Relaxed structures from a DFT study of these cases:
- Hf(NO3)4 adsorbed on amorphous Ta2O5 with 4.7 OH per nm²
- the reaction O-H* + Hf(NO3)4 → O-Hf(NO3)3* + HNO3 on amorphous Ta2O5 with 4.7 OH per nm²
- the reaction Hf(NO3)4 → Hf(NO3)3* + NO3* (with one of the surface's OH pulled off it and onto the Hf) on amorphous Ta2O5 with 4.7 OH per nm²

They can include metastable forms and reference structures, such as a clean host or a free molecule. Learned potentials proposed many of the starting structures, and made any amorphous part.

A slab (H11HfN3O75Ta24), relaxed in r2SCAN+rVV10 with the first 49 atoms held:
114
Lattice="11.1278 0 0 -0.443 11.4116 0 0 0 35" pbc="T T F"
H 3.724 9.519 6
H 2.882 7.387 6.176
O 2.842 9.295 6.318
O 2.924 6.495 6.567
H 0.595 9.244 6.573
H 1.854 0.684 7.546
O 0.745 9.534 7.479
H 6.773 5.905 7.679
O 9.882 7.999 7.74
O 7.698 6.181 7.752
O 4.599 10.292 7.785
O 2.536 0.328 8.125
O 4.84 5.154 8.054
Ta 2.679 9.712 8.248
Ta 3.183 6.081 8.387
O 7.596 0.341 8.471
O 9.711 10.951 8.577
H 5.228 4.592 8.747
O 1.61 5.16 8.701
O 10.525 2.332 8.774
O 10.202 5.142 8.752
Ta 9.133 6.652 8.841
O 3.209 7.957 8.753
Ta 5.841 0.005 9.033
O 1.934 2.64 8.963
Ta 10.502 9.309 9.037
O 4.866 1.625 9.154
Ta 9.224 1.087 9.33
Ta 0.372 3.85 9.551
O 7.918 2.576 9.663
O 1.227 9.526 9.707
Ta 3.028 1.444 9.814
O 8.508 8.423 9.819
O 3.427 10.754 9.916
O -0.254 7.551 10.128
O 3.652 5.792 10.381
O 8.093 5.994 10.474
O 5.946 4.169 10.618
O 5.814 10.594 10.649
Ta 7.89 4.029 10.814
O 9.86 3.814 10.904
O 9.649 0.663 11.041
O 5.704 8.032 10.97
O 10.435 9.963 11.014
O 1.763 1.004 11.234
O 3.557 2.826 11.165
O 1.224 3.877 11.188
Ta 7.494 7.897 11.373
O 2.809 8.551 11.393
Ta 0.807 8.459 11.533
Ta 4.337 4.622 11.553
Ta 4.386 9.498 11.618
Ta 0.229 0.008 12.223
O 1.255 6.743 12.383
O 7.699 9.404 12.476
O 3.785 11.163 12.545
O -0.039 2.034 12.571
O 8.005 3.502 12.571
Ta 1.964 2.701 12.72
O 10.255 8.076 12.733
O 1.002 9.993 12.712
O 5.375 5.604 12.816
Ta 10.012 3.58 12.993
O 2.938 4.577 12.979
O 9.983 5.415 13.036
O 7.747 6.821 12.985
O 4.817 8.921 13.341
O 3.577 2.243 13.671
O 9.697 11.111 13.686
O 1.623 0.855 13.774
O 0.805 3.904 13.869
Ta 1.693 5.833 13.94
Ta 3.474 0.336 14.106
Ta 9.641 7.032 14.116
Ta 8.176 10.189 14.169
Ta 6.525 5.912 14.281
O 6.713 11.367 14.252
O 3.037 7.05 14.359
O 9.32 3.149 14.732
O 0.16 6.654 14.917
O 6.387 4.19 15.011
O 8.658 8.517 14.962
O 2.929 9.995 15
O 8.34 5.725 15.193
Ta 4.054 8.482 15.163
O 5.66 7.138 15.295
O 4.814 0.755 15.475
Ta 8.051 3.797 15.957
O 2.148 5.153 15.967
O 5.518 9.657 16.028
Ta 6.54 0.377 16.098
H 1.519 4.451 16.18
O 8.018 10.805 16.174
O 7.322 2.073 16.358
H 6.132 9.09 16.51
O 3.522 7.811 16.861
H 8.432 10.372 16.926
O 4.578 4.837 16.985
O 9.158 4.122 17.422
O 6.669 4.967 17.644
O 1.02 7.414 17.615
N 5.5 5.357 17.689
Hf 2.886 6.157 17.676
O 6.293 0.067 17.953
H 9.341 4.874 18.003
N 0.224 6.501 18.006
O 10.159 6.662 18.111
O 0.8 5.39 18.274
O 5.148 6.299 18.434
H 5.462 10.752 18.443
O 3.204 4.695 19.36
O 2.679 6.741 19.776
N 2.951 5.57 20.267
O 2.962 5.341 21.434

A slab (H11HfN3O75Ta24), relaxed in r2SCAN+rVV10 with the first 49 atoms held:
114
Lattice="11.1278 0 0 -0.443 11.4116 0 0 0 35" pbc="T T F"
H 3.724 9.519 6
H 2.882 7.387 6.176
O 2.842 9.295 6.318
O 2.924 6.495 6.567
H 0.595 9.244 6.573
H 1.854 0.684 7.546
O 0.745 9.534 7.479
H 6.773 5.905 7.679
O 9.882 7.999 7.74
O 7.698 6.181 7.752
O 4.599 10.292 7.785
O 2.536 0.328 8.125
O 4.84 5.154 8.054
Ta 2.679 9.712 8.248
Ta 3.183 6.081 8.387
O 7.596 0.341 8.471
O 9.711 10.951 8.577
H 5.228 4.592 8.747
O 1.61 5.16 8.701
O 10.525 2.332 8.774
O 10.202 5.142 8.752
Ta 9.133 6.652 8.841
O 3.209 7.957 8.753
Ta 5.841 0.005 9.033
O 1.934 2.64 8.963
Ta 10.502 9.309 9.037
O 4.866 1.625 9.154
Ta 9.224 1.087 9.33
Ta 0.372 3.85 9.551
O 7.918 2.576 9.663
O 1.227 9.526 9.707
Ta 3.028 1.444 9.814
O 8.508 8.423 9.819
O 3.427 10.754 9.916
O -0.254 7.551 10.128
O 3.652 5.792 10.381
O 8.093 5.994 10.474
O 5.946 4.169 10.618
O 5.814 10.594 10.649
Ta 7.89 4.029 10.814
O 9.86 3.814 10.904
O 9.649 0.663 11.041
O 5.704 8.032 10.97
O 10.435 9.963 11.014
O 1.763 1.004 11.234
O 3.557 2.826 11.165
O 1.224 3.877 11.188
Ta 7.494 7.897 11.373
O 2.809 8.551 11.393
Ta 0.813 8.439 11.545
Ta 4.33 4.611 11.554
Ta 4.369 9.522 11.632
Ta -0.201 11.409 12.21
O 1.272 6.764 12.426
O -0.056 2.025 12.545
O 7.722 9.403 12.47
O 8.007 3.516 12.586
O 3.763 11.189 12.581
Ta 1.95 2.707 12.701
O 10.259 8.092 12.747
O 1.009 9.987 12.709
O 2.912 4.612 12.936
O 5.385 5.474 12.912
Ta 10.039 3.595 12.962
O 9.975 5.438 12.976
O 7.706 6.829 13.008
O 4.786 8.946 13.356
O 1.631 0.88 13.728
O 3.564 2.316 13.693
O 9.743 11.098 13.698
O 0.772 3.902 13.808
Ta 1.734 5.827 14.008
Ta 3.485 0.415 14.148
Ta 9.663 7.007 14.101
Ta 8.23 10.162 14.163
O 6.796 11.368 14.227
Ta 6.505 5.93 14.347
O 2.989 7.147 14.447
O 9.408 3.193 14.756
O 0.157 6.583 14.959
O 8.682 8.483 14.974
O 8.368 5.696 15.15
O 2.945 10.091 15.052
Ta 4.036 8.555 15.194
O 5.646 7.203 15.286
O 4.932 0.825 15.419
O 6.344 4.311 15.355
O 2.332 4.862 15.692
Ta 8.104 3.801 15.942
O 5.575 9.703 15.993
Ta 6.616 0.381 16.065
O 8.083 10.792 16.164
O 2.376 1.637 16.286
O 7.437 2.061 16.315
O 0.649 0.285 16.367
N 1.127 1.353 16.537
H 6.18 9.117 16.462
H 8.514 10.377 16.915
O 0.489 2.37 17.006
O 3.549 8.061 16.966
Hf 2.205 3.728 17.154
H 3.342 7.247 17.435
O 4.283 3.471 17.63
O 8.715 4.3 17.634
O 6.326 0.096 17.929
H 9.59 4.519 17.981
O 0.519 4.695 18.173
H 5.451 10.779 18.379
O 2.469 5.533 18.478
N 1.213 5.666 18.7
N 4.12 2.87 18.785
O 2.887 2.68 19.081
O 0.723 6.557 19.309
O 5.035 2.552 19.467

A slab (H12HfN4O78Ta24), relaxed in r2SCAN+rVV10 with the first 49 atoms held:
119
Lattice="11.1278 0 0 -0.443 11.4116 0 0 0 35" pbc="T T F"
H 3.724 9.519 6
H 2.882 7.387 6.176
O 2.842 9.295 6.318
O 2.924 6.495 6.567
H 0.595 9.244 6.573
H 1.854 0.684 7.546
O 0.745 9.534 7.479
H 6.773 5.905 7.679
O 9.882 7.999 7.74
O 7.698 6.181 7.752
O 4.599 10.292 7.785
O 2.536 0.328 8.125
O 4.84 5.154 8.054
Ta 2.679 9.712 8.248
Ta 3.183 6.081 8.387
O 7.596 0.341 8.471
O 9.711 10.951 8.577
H 5.228 4.592 8.747
O 1.61 5.16 8.701
O 10.525 2.332 8.774
O 10.202 5.142 8.752
Ta 9.133 6.652 8.841
O 3.209 7.957 8.753
Ta 5.841 0.005 9.033
O 1.934 2.64 8.963
Ta 10.502 9.309 9.037
O 4.866 1.625 9.154
Ta 9.224 1.087 9.33
Ta 0.372 3.85 9.551
O 7.918 2.576 9.663
O 1.227 9.526 9.707
Ta 3.028 1.444 9.814
O 8.508 8.423 9.819
O 3.427 10.754 9.916
O -0.254 7.551 10.128
O 3.652 5.792 10.381
O 8.093 5.994 10.474
O 5.946 4.169 10.618
O 5.814 10.594 10.649
Ta 7.89 4.029 10.814
O 9.86 3.814 10.904
O 9.649 0.663 11.041
O 5.704 8.032 10.97
O 10.435 9.963 11.014
O 1.763 1.004 11.234
O 3.557 2.826 11.165
O 1.224 3.877 11.188
Ta 7.494 7.897 11.373
O 2.809 8.551 11.393
Ta 4.34 4.618 11.548
Ta 0.816 8.463 11.54
Ta 4.367 9.532 11.649
Ta 0.23 0.012 12.214
O 1.315 6.747 12.424
O -0.072 2.034 12.536
O 7.757 9.385 12.474
O 8.002 3.514 12.584
O 3.746 11.187 12.591
Ta 1.945 2.694 12.695
O 1.017 10.002 12.692
O 10.329 8.076 12.795
O 2.931 4.599 12.939
O 5.384 5.542 12.867
Ta 10.027 3.59 12.979
O 9.987 5.436 12.962
O 7.749 6.83 13
O 4.767 8.942 13.379
O 1.602 0.883 13.711
O 3.527 2.323 13.729
O 9.739 11.104 13.698
O 0.777 3.906 13.81
Ta 1.727 5.818 13.961
Ta 9.682 6.973 14.119
Ta 3.444 0.381 14.171
Ta 8.258 10.124 14.187
O 6.741 11.23 14.218
Ta 6.514 5.954 14.319
O 2.955 7.084 14.569
O 9.379 3.202 14.759
O 0.184 6.5 14.973
O 8.715 8.45 14.98
O 2.902 10.049 15.003
H 3.256 3.975 15.108
O 6.309 4.303 15.224
O 8.355 5.69 15.156
Ta 4.039 8.532 15.233
O 5.635 7.208 15.27
O 4.911 0.79 15.381
O 2.641 4.535 15.617
Ta 8.044 3.777 15.936
Ta 6.591 0.325 16.031
O 8.096 10.777 16.147
O 7.405 2.011 16.221
O 5.457 9.73 16.166
O 2.412 1.664 16.271
O 0.743 0.256 16.444
N 1.238 1.309 16.688
H 8.458 10.32 16.91
O 4.521 3.091 17.016
O 3.538 8.114 17
H 5.52 9.459 17.093
O 0.681 2.222 17.397
O 0.352 4.724 17.355
Hf 2.369 3.69 17.478
H 3.05 7.431 17.48
O 8.825 4.204 17.57
H 9.78 4.414 17.629
N 0.751 5.895 17.736
N 5.017 3.957 17.799
O 6.436 0.052 17.938
O 6.204 4.13 17.949
O 2.018 5.921 17.908
O 0.022 6.817 17.908
O 4.142 4.648 18.429
H 6.734 0.69 18.591
O 2.951 2.18 18.997
O 1.649 3.786 19.574
N 2.268 2.721 19.953
O 2.221 2.284 21.056

A slab (H12O66Ta24), relaxed in r2SCAN+rVV10 with the first 49 atoms held:
102
Lattice="11.1278 0 0 -0.443 11.4116 0 0 0 35" pbc="T T F"
H 3.724 9.519 6
H 2.882 7.387 6.176
O 2.842 9.295 6.318
O 2.924 6.495 6.567
H 0.595 9.244 6.573
H 1.854 0.684 7.546
O 0.745 9.534 7.479
H 6.773 5.905 7.679
O 9.882 7.999 7.74
O 7.698 6.181 7.752
O 4.599 10.292 7.785
O 2.536 0.328 8.125
O 4.84 5.154 8.054
Ta 2.679 9.712 8.248
Ta 3.183 6.081 8.387
O 7.596 0.341 8.471
O 9.711 10.951 8.577
H 5.228 4.592 8.747
O 1.61 5.16 8.701
O 10.525 2.332 8.774
O 10.202 5.142 8.752
Ta 9.133 6.652 8.841
O 3.209 7.957 8.753
Ta 5.841 0.005 9.033
O 1.934 2.64 8.963
Ta 10.502 9.309 9.037
O 4.866 1.625 9.154
Ta 9.224 1.087 9.33
Ta 0.372 3.85 9.551
O 7.918 2.576 9.663
O 1.227 9.526 9.707
Ta 3.028 1.444 9.814
O 8.508 8.423 9.819
O 3.427 10.754 9.916
O -0.254 7.551 10.128
O 3.652 5.792 10.381
O 8.093 5.994 10.474
O 5.946 4.169 10.618
O 5.814 10.594 10.649
Ta 7.89 4.029 10.814
O 9.86 3.814 10.904
O 9.649 0.663 11.041
O 5.704 8.032 10.97
O 10.435 9.963 11.014
O 1.763 1.004 11.234
O 3.557 2.826 11.165
O 1.224 3.877 11.188
Ta 7.494 7.897 11.373
O 2.809 8.551 11.393
Ta 4.322 4.609 11.55
Ta 0.817 8.408 11.551
Ta 4.372 9.53 11.607
Ta -0.197 11.396 12.212
O 1.242 6.73 12.386
O 7.719 9.398 12.474
O 3.773 11.232 12.503
O -0.053 2.023 12.56
O 7.998 3.503 12.582
Ta 1.937 2.727 12.715
O 1.006 9.98 12.711
O 10.247 8.091 12.755
O 2.909 4.623 12.937
O 5.377 5.508 12.887
Ta 10.032 3.583 12.974
O 9.939 5.43 12.988
O 7.708 6.83 13.007
O 4.839 9.046 13.354
O 3.547 2.335 13.711
O 9.718 11.096 13.695
O 1.635 0.882 13.755
O 0.766 3.929 13.814
Ta 1.738 5.839 14.039
Ta 3.488 0.406 14.078
Ta 9.66 6.995 14.095
Ta 8.223 10.142 14.174
O 6.715 11.294 14.241
Ta 6.485 5.963 14.322
O 2.916 7.316 14.272
O 9.373 3.171 14.745
O 0.153 6.581 14.959
O 8.681 8.473 14.975
O 2.887 10.126 15.008
Ta 3.994 8.582 15.127
O 8.327 5.685 15.174
O 5.614 7.254 15.213
O 6.271 4.303 15.281
O 4.846 0.845 15.442
H 3.125 4.367 15.745
O 2.536 5.123 15.669
Ta 8.005 3.766 15.881
Ta 6.534 0.329 16.044
O 5.372 9.774 16.206
O 8.044 10.769 16.157
O 7.354 2.04 16.296
O 3.481 7.905 16.844
H 3.178 6.991 16.935
H 8.339 10.235 16.899
H 5.462 9.453 17.112
O 8.557 4.238 17.623
H 8.958 5.073 17.878
O 6.453 0.071 17.971
H 6.857 0.709 18.563
